Relaxed crystal structures

Na2SrCl4 (Cmc21), relaxed in r2SCAN:
{"group": "Cmc2_1", "cell": {"a": 3.995, "b": 13.12, "c": 13.363}, "sites": [["Na", "4a", 0, 0.3828, 0.0632], ["Na", "4a", 0, 0.3586, 0.4353], ["Sr", "4a", 0, 0.1197, 0.2321], ["Cl", "4a", 0, 0.0229, 0.0235], ["Cl", "4a", 0, 0.461, 0.2562], ["Cl", "4a", 0, 0.2604, 0.6178], ["Cl", "4a", 0, 0.2896, 0.8767]]}
